Relaxed structures: Pm-3n Nb3Au(100) on P6/mmm YSi2(10-11)

4 cells of Nb3Au(100) on 5 of YSi2(10-11), with [001] along [10-1-2]; the film is strained by +2.1% and −2.3% in the plane and +0.3% along its normal. The learned potential PET-MAD placed the film on the substrate, for up to three pairs of terminations. DFT then relaxed up to 6 Å on each side of the interface, with the rest of the substrate held and the rest of the film rigid, and the same atoms of each slab alone.

The interface (20 Au, 60 Nb, 50 Si and 25 Y atoms), relaxed in r2SCAN+rVV10:
155
Lattice="0 10.622 0 -10.1667 5.311 0 0 0 38.4" pbc="T T F"
Si -6.1 3.542 6.905
Si -2.033 3.542 6.905
Si -8.133 8.853 6.905
Si -4.066 8.853 6.905
Si 0 8.853 6.905
Y -0.006 1.392 7.615
Y -6.106 6.703 7.615
Y -2.04 6.703 7.615
Y -8.14 12.014 7.615
Y -4.073 12.014 7.615
Si -8.132 4.451 7.724
Si -4.065 4.451 7.724
Si -10.165 9.762 7.724
Si -6.098 9.762 7.724
Si -2.032 9.762 7.724
Si -8.133 5.806 9.679
Si -4.066 5.806 9.679
Si 0.001 5.806 9.679
Si -6.099 11.117 9.679
Si -2.033 11.117 9.679
Y -6.097 3.59 10.091
Y -2.031 3.59 10.091
Y -8.131 8.901 10.091
Y -4.064 8.901 10.091
Y -10.164 14.212 10.091
Si -10.164 6.628 10.527
Si -6.097 6.628 10.527
Si -2.03 6.628 10.527
Si -8.13 11.939 10.527
Si -4.064 11.939 10.527
Si -4.067 2.906 12.264
Si 0 2.906 12.264
Si -6.1 8.217 12.264
Si -2.033 8.217 12.264
Si -8.133 13.528 12.264
Y -8.133 5.951 12.703
Y -4.067 5.951 12.703
Y 0 5.951 12.703
Y -6.1 11.262 12.703
Y -2.033 11.262 12.703
Si -6.1 3.685 13.143
Si -2.033 3.685 13.143
Si -8.133 8.996 13.143
Si -4.067 8.996 13.143
Si 0 8.996 13.143
Si -6.201 5.21 14.867
Si -2.018 5.184 14.901
Si -8.02 10.52 14.875
Si -3.922 10.514 14.931
Si -0.135 10.528 14.923
Y -4.061 2.961 15.283
Y -6.159 8.194 15.271
Y -2.028 8.191 15.269
Y -10.154 8.273 15.295
Y -8.075 13.511 15.275
Si -4.131 5.933 15.688
Si -10.084 11.253 15.704
Si -8.251 5.924 15.801
Si -5.969 11.244 15.809
Si -2.027 11.418 16.096
Si -4.319 7.42 17.408
Si -9.961 12.764 17.408
Si -8.438 7.509 17.572
Si -5.735 12.823 17.59
Y -6.393 5.199 17.848
Y -2.035 5.521 17.806
Y -4.012 10.129 17.943
Y -7.788 10.516 17.89
Y -0.055 10.169 17.962
Si -4.121 4.139 19.074
Si -10.082 9.519 19.091
Si -6.663 7.987 19.163
Si -7.501 13.303 19.199
Si -1.999 2.942 19.29
Si -2.023 8.133 19.28
Nb -4.417 6.755 19.901
Nb -9.782 12.127 19.906
Nb -9.493 7.114 19.952
Nb -4.705 12.369 19.975
Nb -5.752 9.469 21.13
Nb -8.448 14.797 21.15
Au -2.007 1.396 21.185
Nb -5.857 4.061 21.174
Nb -8.344 9.37 21.2
Au -7.041 6.667 21.281
Nb -3.303 9.447 21.287
Nb -0.742 9.422 21.279
Au -7.162 11.976 21.311
Au -2.029 6.68 21.395
Nb -3.296 4.142 21.484
Nb -0.749 4.161 21.481
Nb -9.628 6.817 22.57
Nb -4.576 6.897 22.59
Nb -4.565 12.115 22.574
Nb -9.643 12.21 22.587
Nb -2.013 2.858 23.814
Nb -7.096 8.152 23.756
Nb -2.026 8.18 23.806
Nb -7.151 13.475 23.774
Au -4.629 4.184 23.893
Nb -7.112 5.507 23.905
Au -9.594 9.524 23.901
Au -4.579 9.498 23.896
Nb -7.091 10.822 23.921
Nb -2.039 10.84 23.912
Au -9.651 14.835 23.892
Nb -2.032 5.51 23.995
Nb -4.562 6.838 25.192
Nb -9.651 6.898 25.178
Nb -9.656 12.168 25.184
Nb -4.567 12.188 25.172
Au -2.024 1.585 26.473
Nb -5.842 4.241 26.475
Nb -3.29 4.24 26.472
Nb -0.759 4.241 26.475
Au -7.108 6.896 26.473
Au -2.024 6.896 26.473
Nb -8.373 9.551 26.472
Nb -5.842 9.552 26.475
Nb -3.29 9.551 26.472
Nb -0.759 9.552 26.475
Au -7.108 12.207 26.473
Nb -8.373 14.862 26.472
Nb -9.651 6.887 27.846
Nb -4.567 6.887 27.846
Nb -9.651 12.198 27.846
Nb -4.567 12.198 27.846
Au -4.562 4.23 29
Au -9.645 9.541 29
Au -4.562 9.541 29
Au -9.645 14.852 29
Nb -2.024 2.908 29.081
Nb -7.106 5.571 29.071
Nb -2.023 5.571 29.071
Nb -7.107 8.219 29.081
Nb -2.024 8.219 29.081
Nb -7.106 10.882 29.071
Nb -2.023 10.882 29.071
Nb -7.107 13.53 29.081
Nb -9.646 6.886 30.486
Nb -4.563 6.886 30.486
Nb -9.646 12.197 30.486
Nb -4.563 12.197 30.486
Nb -5.785 4.225 31.503
Nb -3.35 4.222 31.513
Nb -0.702 4.225 31.503
Nb -8.434 9.533 31.513
Nb -5.785 9.536 31.503
Nb -3.35 9.533 31.513
Nb -0.702 9.536 31.503
Nb -8.434 14.844 31.513
Au -2.022 1.567 31.625
Au -7.106 6.878 31.625
Au -2.022 6.878 31.625
Au -7.106 12.189 31.625

The strained slab of Pm-3n Nb3Au(100) alone (20 Au and 60 Nb atoms), relaxed in r2SCAN+rVV10:
80
Lattice="0 10.622 0 -10.1667 5.311 0 0 0 25.6" pbc="T T F"
Nb -9.659 6.812 7.043
Nb -4.576 6.812 7.043
Nb -9.659 12.123 7.043
Nb -4.576 12.123 7.043
Au -2.034 1.497 8.013
Au -7.117 6.808 8.013
Au -2.034 6.808 8.013
Au -7.117 12.119 8.013
Nb -5.801 4.148 8.267
Nb -0.718 4.148 8.267
Nb -3.349 4.163 8.269
Nb -8.433 9.474 8.269
Nb -5.801 9.459 8.267
Nb -3.349 9.474 8.269
Nb -0.718 9.459 8.267
Nb -8.433 14.785 8.269
Nb -9.658 6.81 9.502
Nb -4.574 6.81 9.502
Nb -9.658 12.121 9.502
Nb -4.574 12.121 9.502
Nb -2.038 2.842 10.718
Nb -7.112 5.474 10.733
Nb -2.028 5.474 10.733
Nb -7.121 8.153 10.718
Nb -2.038 8.153 10.718
Nb -7.112 10.785 10.733
Nb -2.028 10.785 10.733
Nb -7.121 13.464 10.718
Au -4.575 4.156 10.848
Au -9.659 9.467 10.848
Au -4.575 9.467 10.848
Au -9.659 14.778 10.848
Nb -9.66 6.817 12.121
Nb -4.576 6.817 12.121
Nb -9.66 12.128 12.121
Nb -4.576 12.128 12.121
Au -2.033 1.508 13.381
Nb -5.851 4.164 13.382
Nb -3.299 4.163 13.38
Nb -0.768 4.164 13.382
Au -7.117 6.819 13.381
Au -2.033 6.819 13.381
Nb -8.382 9.474 13.38
Nb -5.851 9.475 13.382
Nb -3.299 9.474 13.38
Nb -0.768 9.475 13.382
Au -7.117 12.13 13.381
Nb -8.382 14.785 13.38
Nb -9.66 6.81 14.754
Nb -4.576 6.81 14.754
Nb -9.66 12.121 14.754
Nb -4.576 12.121 14.754
Au -4.571 4.153 15.907
Au -9.654 9.464 15.907
Au -4.571 9.464 15.907
Au -9.654 14.775 15.907
Nb -2.033 2.831 15.988
Nb -7.115 5.494 15.979
Nb -2.032 5.494 15.979
Nb -7.117 8.142 15.988
Nb -2.033 8.142 15.988
Nb -7.115 10.805 15.979
Nb -2.032 10.805 15.979
Nb -7.117 13.453 15.988
Nb -9.655 6.809 17.394
Nb -4.572 6.809 17.394
Nb -9.655 12.12 17.394
Nb -4.572 12.12 17.394
Nb -5.794 4.148 18.411
Nb -3.359 4.145 18.42
Nb -0.711 4.148 18.411
Nb -8.443 9.457 18.42
Nb -5.794 9.459 18.411
Nb -3.359 9.457 18.42
Nb -0.711 9.459 18.411
Nb -8.443 14.768 18.42
Au -2.031 1.49 18.532
Au -7.115 6.801 18.532
Au -2.031 6.801 18.532
Au -7.115 12.112 18.532

The interface (20 Au, 60 Nb, 50 Si and 25 Y atoms), relaxed in r2SCAN+rVV10:
155
Lattice="0 10.622 0 -10.1667 5.311 0 0 0 38.4" pbc="T T F"
Si -6.1 3.542 6.656
Si -2.033 3.542 6.656
Si -8.133 8.853 6.656
Si -4.066 8.853 6.656
Si 0 8.853 6.656
Y -0.006 1.392 7.367
Y -6.106 6.703 7.367
Y -2.04 6.703 7.367
Y -8.14 12.014 7.367
Y -4.073 12.014 7.367
Si -8.132 4.451 7.475
Si -4.065 4.451 7.475
Si -10.165 9.762 7.475
Si -6.098 9.762 7.475
Si -2.032 9.762 7.475
Si -8.133 5.806 9.43
Si -4.066 5.806 9.43
Si 0.001 5.806 9.43
Si -6.099 11.117 9.43
Si -2.033 11.117 9.43
Y -6.097 3.59 9.842
Y -2.031 3.59 9.842
Y -8.131 8.901 9.842
Y -4.064 8.901 9.842
Y -10.164 14.212 9.842
Si -10.164 6.628 10.279
Si -6.097 6.628 10.279
Si -2.03 6.628 10.279
Si -8.13 11.939 10.279
Si -4.064 11.939 10.279
Si -4.067 2.906 12.016
Si 0 2.906 12.016
Si -6.1 8.217 12.016
Si -2.033 8.217 12.016
Si -8.133 13.528 12.016
Y -8.133 5.951 12.455
Y -4.067 5.951 12.455
Y 0 5.951 12.455
Y -6.1 11.262 12.455
Y -2.033 11.262 12.455
Si -6.1 3.685 12.894
Si -2.033 3.685 12.894
Si -8.133 8.996 12.894
Si -4.067 8.996 12.894
Si 0 8.996 12.894
Si -6.157 5.261 14.649
Si -1.941 5.257 14.657
Si -8.181 10.501 14.67
Si -4.057 10.512 14.673
Si -10.1 15.816 14.671
Y -6.074 8.262 15.028
Y -2.03 8.252 15.027
Y -4.052 2.923 15.09
Y -0.062 2.941 15.059
Y -8.056 13.571 15.054
Si -4.049 5.989 15.482
Si -6.098 11.317 15.526
Si -2.014 11.311 15.539
Si -8.153 6.164 15.659
Si -10.107 11.494 15.676
Si -4.049 7.403 17.371
Si -5.973 12.76 17.435
Si -2.125 2.134 17.452
Y -6.082 5.184 17.534
Y -2.014 5.185 17.536
Y -8.069 10.445 17.567
Y -0.025 10.434 17.565
Y -4.043 10.436 17.686
Si -6.166 8.206 18.079
Si -1.931 8.201 18.079
Si -0.112 3.137 18.468
Si -7.982 13.754 18.466
Si -8.296 7.215 18.73
Si -9.966 12.527 18.729
Si -4.034 3.01 19.029
Nb -1.639 1.442 20.048
Nb -6.432 12.071 20.036
Au -4.043 5.326 20.101
Au -9.067 5.348 20.304
Au -9.176 10.659 20.313
Nb -6.44 6.76 20.435
Nb -1.643 6.755 20.438
Nb -6.58 9.427 20.356
Nb -1.5 9.42 20.351
Nb -6.517 3.989 20.504
Nb -1.57 3.985 20.505
Au -4.039 10.56 20.568
Nb -9.138 7.993 21.388
Nb -9.119 13.301 21.391
Nb -4.041 7.909 21.549
Nb -4.044 2.693 21.615
Nb -7.893 10.705 22.796
Nb -0.194 10.694 22.787
Au -1.473 2.639 22.919
Nb -7.83 5.383 22.913
Nb -5.322 5.364 22.876
Nb -2.774 5.356 22.874
Nb -0.255 5.377 22.917
Au -6.615 8.074 22.913
Au -1.477 8.07 22.916
Au -6.613 13.263 22.916
Nb -5.359 10.699 22.981
Nb -2.726 10.705 22.984
Nb -4.043 2.743 24.233
Nb -9.12 8.044 24.167
Nb -4.047 8.032 24.215
Nb -9.139 13.358 24.163
Nb -1.506 1.404 25.488
Nb -6.588 4.048 25.488
Nb -1.505 4.048 25.488
Au -9.13 5.383 25.487
Au -4.047 5.383 25.487
Nb -6.589 6.715 25.488
Nb -1.506 6.715 25.488
Nb -6.588 9.359 25.488
Nb -1.505 9.359 25.488
Au -9.13 10.694 25.487
Au -4.047 10.694 25.487
Nb -6.589 12.026 25.488
Nb -4.047 2.726 26.783
Nb -9.131 8.037 26.783
Nb -4.047 8.037 26.783
Nb -9.131 13.348 26.783
Au -1.503 2.72 28.059
Nb -7.853 5.377 28.113
Nb -5.321 5.375 28.116
Nb -2.77 5.377 28.113
Nb -0.237 5.375 28.116
Au -6.586 8.031 28.059
Au -1.503 8.031 28.059
Nb -7.853 10.688 28.113
Nb -5.321 10.686 28.116
Nb -2.77 10.688 28.113
Nb -0.237 10.686 28.116
Au -6.586 13.342 28.059
Nb -4.043 2.716 29.418
Nb -9.126 8.027 29.418
Nb -4.043 8.027 29.418
Nb -9.126 13.338 29.418
Nb -1.501 1.426 30.599
Nb -6.58 4.015 30.602
Nb -1.497 4.015 30.602
Nb -6.584 6.737 30.599
Nb -1.501 6.737 30.599
Nb -6.58 9.326 30.602
Nb -1.497 9.326 30.602
Nb -6.584 12.048 30.599
Au -9.121 5.368 30.794
Au -4.037 5.368 30.794
Au -9.121 10.679 30.794
Au -4.037 10.679 30.794
Nb -4.05 2.71 31.832
Nb -9.133 8.021 31.832
Nb -4.05 8.021 31.832
Nb -9.133 13.332 31.832

The strained slab of Pm-3n Nb3Au(100) alone (20 Au and 60 Nb atoms), relaxed in r2SCAN+rVV10:
80
Lattice="0 10.622 0 -10.1667 5.311 0 0 0 25.6" pbc="T T F"
Au -9.146 5.331 7.045
Au -4.062 5.332 7.045
Au -9.146 10.642 7.045
Au -4.062 10.643 7.045
Nb -1.525 1.364 7.185
Nb -6.598 3.99 7.186
Nb -1.515 3.99 7.186
Nb -6.609 6.674 7.185
Nb -1.526 6.675 7.185
Nb -6.598 9.302 7.186
Nb -1.515 9.302 7.186
Nb -6.609 11.986 7.184
Nb -4.061 2.676 8.2
Nb -9.144 7.987 8.2
Nb -4.061 7.987 8.2
Nb -9.144 13.298 8.2
Nb -7.846 5.346 9.608
Nb -5.361 5.319 9.607
Nb -2.763 5.346 9.607
Nb -0.277 5.319 9.607
Nb -5.361 10.63 9.607
Nb -0.277 10.63 9.607
Nb -7.846 10.657 9.607
Nb -2.763 10.657 9.608
Au -1.519 2.677 9.676
Au -6.603 7.988 9.676
Au -1.52 7.988 9.676
Au -6.603 13.299 9.676
Nb -4.061 2.678 10.926
Nb -9.145 7.989 10.926
Nb -4.061 7.989 10.926
Nb -9.145 13.3 10.926
Nb -1.521 1.355 12.205
Nb -6.604 3.999 12.205
Nb -1.52 3.999 12.205
Au -9.145 5.334 12.204
Au -4.062 5.334 12.204
Nb -6.604 6.667 12.205
Nb -1.521 6.667 12.205
Nb -6.604 9.31 12.205
Nb -1.52 9.31 12.205
Au -9.145 10.645 12.204
Au -4.062 10.645 12.204
Nb -6.604 11.977 12.205
Nb -4.062 2.677 13.5
Nb -9.146 7.988 13.5
Nb -4.062 7.988 13.5
Nb -9.146 13.299 13.5
Au -1.518 2.671 14.776
Nb -7.868 5.328 14.83
Nb -5.336 5.326 14.833
Nb -2.785 5.328 14.83
Nb -0.252 5.326 14.833
Au -6.601 7.982 14.776
Au -1.518 7.982 14.776
Nb -7.868 10.639 14.83
Nb -5.336 10.637 14.833
Nb -2.785 10.639 14.83
Nb -0.252 10.637 14.833
Au -6.601 13.293 14.776
Nb -4.058 2.667 16.136
Nb -9.141 7.978 16.136
Nb -4.058 7.978 16.136
Nb -9.141 13.289 16.136
Nb -1.516 1.377 17.316
Nb -6.596 3.966 17.319
Nb -1.512 3.966 17.319
Nb -6.599 6.688 17.316
Nb -1.516 6.688 17.316
Nb -6.596 9.277 17.319
Nb -1.512 9.277 17.319
Nb -6.599 11.999 17.316
Au -9.136 5.319 17.511
Au -4.053 5.319 17.511
Au -9.136 10.63 17.511
Au -4.053 10.63 17.511
Nb -4.065 2.662 18.549
Nb -9.148 7.973 18.549
Nb -4.065 7.973 18.549
Nb -9.148 13.284 18.549
